Relaxed structures: monolayer GeS on HfSiS

The learned potential PET-MAD placed the sheet on the contact. DFT then relaxed the sheet and the contact's outer planes.

The sheet on a slab of the contact (Ge6Hf16S22Si16), relaxed in r2SCAN+rVV10:
60
Lattice="3.5325 0 0 0 13.8201 0 0 0 34.1585" pbc="T T F"
S 1.766 1.728 7.013
S 1.766 5.183 7.013
S 1.766 8.638 7.013
S 1.766 12.093 7.013
Hf 0 0 8.02
Hf 0 3.455 8.02
Hf 0 6.91 8.02
Hf 0 10.365 8.02
Si 1.766 0 10.151
Si 0 1.728 10.151
Si 1.766 3.455 10.151
Si 0 5.183 10.151
Si 1.766 6.91 10.151
Si 0 8.638 10.151
Si 1.766 10.365 10.151
Si 0 12.093 10.151
Hf 1.766 1.728 12.308
Hf 1.766 5.183 12.308
Hf 1.766 8.638 12.308
Hf 1.766 12.093 12.308
S 0 0 13.2
S 0 3.455 13.2
S 0 6.91 13.2
S 0 10.365 13.2
S 1.766 1.728 15.136
S 1.766 5.183 15.136
S 1.766 8.638 15.136
S 1.766 12.093 15.136
Hf 0 0 16.028
Hf 0 3.455 16.028
Hf 0 6.91 16.028
Hf 0 10.365 16.028
Si 1.768 -0.001 18.177
Si 0.002 1.727 18.187
Si 1.768 3.455 18.179
Si 0.001 5.183 18.191
Si 1.767 6.912 18.184
Si 0.001 8.638 18.195
Si 1.767 10.364 18.182
Si 0.001 12.092 18.189
Hf 1.769 1.722 20.307
Hf 1.768 5.181 20.316
Hf 1.767 8.643 20.327
Hf 1.768 12.095 20.314
S 0.005 0.005 21.313
S 0.004 3.448 21.306
S 0.001 6.906 21.31
S 0.001 10.373 21.316
Ge 1.853 3.734 24.411
Ge 1.853 8.237 24.377
Ge 1.852 12.864 24.407
S 0.088 2.1 24.666
S 0.088 6.648 24.749
S 0.087 11.258 24.743
S 1.856 4.375 26.745
S 1.854 8.963 26.676
S 1.855 13.615 26.691
Ge 0.089 1.408 26.972
Ge 0.088 10.56 27.029
Ge 0.09 5.982 27.067
